Relaxed structures: Fm-3m Ni(111) on Im-3m K(111)

9 cells of Ni(111) on 1 of K(111), with [1-10] along [10-1]; the film is strained by +1.9% and +1.9% in the plane and −2.1% along its normal. The learned potential PET-MAD placed the film on the substrate, for up to three pairs of terminations. DFT then relaxed up to 6 Å on each side of the interface, with the rest of the substrate held and the rest of the film rigid, and the same atoms of each slab alone.

The strained slab of Fm-3m Ni(111) alone (Ni54), relaxed in r2SCAN+rVV10:
54
Lattice="7.501 0 0 -3.7505 6.4961 0 0 0 23.04" pbc="T T F"
Ni 0.725 1.235 6.604
Ni 3.225 1.235 6.604
Ni 5.725 1.235 6.604
Ni -0.526 3.4 6.604
Ni 1.975 3.4 6.604
Ni 4.475 3.4 6.604
Ni -1.776 5.566 6.604
Ni 0.725 5.566 6.604
Ni 3.225 5.566 6.604
Ni 1.974 0.514 8.554
Ni 4.474 0.514 8.554
Ni 6.975 0.514 8.554
Ni 0.724 2.679 8.554
Ni 3.224 2.679 8.554
Ni 5.724 2.679 8.554
Ni -0.526 4.844 8.554
Ni 1.974 4.844 8.554
Ni 4.474 4.844 8.554
Ni -0.524 1.956 10.524
Ni 1.976 1.956 10.524
Ni 4.476 1.956 10.524
Ni -1.774 4.121 10.524
Ni 0.726 4.121 10.524
Ni 3.226 4.121 10.524
Ni -3.025 6.287 10.524
Ni -0.524 6.287 10.524
Ni 1.976 6.287 10.524
Ni 0.724 1.235 12.5
Ni 3.225 1.235 12.5
Ni 5.725 1.235 12.5
Ni -0.526 3.4 12.5
Ni 1.975 3.4 12.5
Ni 4.475 3.4 12.5
Ni -1.776 5.566 12.5
Ni 0.724 5.566 12.5
Ni 3.225 5.566 12.5
Ni 1.975 0.513 14.46
Ni 4.475 0.513 14.46
Ni 6.975 0.513 14.46
Ni 0.724 2.679 14.46
Ni 3.225 2.679 14.46
Ni 5.725 2.679 14.46
Ni -0.526 4.844 14.46
Ni 1.975 4.844 14.46
Ni 4.475 4.844 14.46
Ni -0.526 1.957 16.421
Ni 1.974 1.957 16.421
Ni 4.475 1.957 16.421
Ni -1.776 4.122 16.421
Ni 0.724 4.122 16.421
Ni 3.225 4.122 16.421
Ni -3.026 6.288 16.421
Ni -0.526 6.288 16.421
Ni 1.975 6.288 16.421
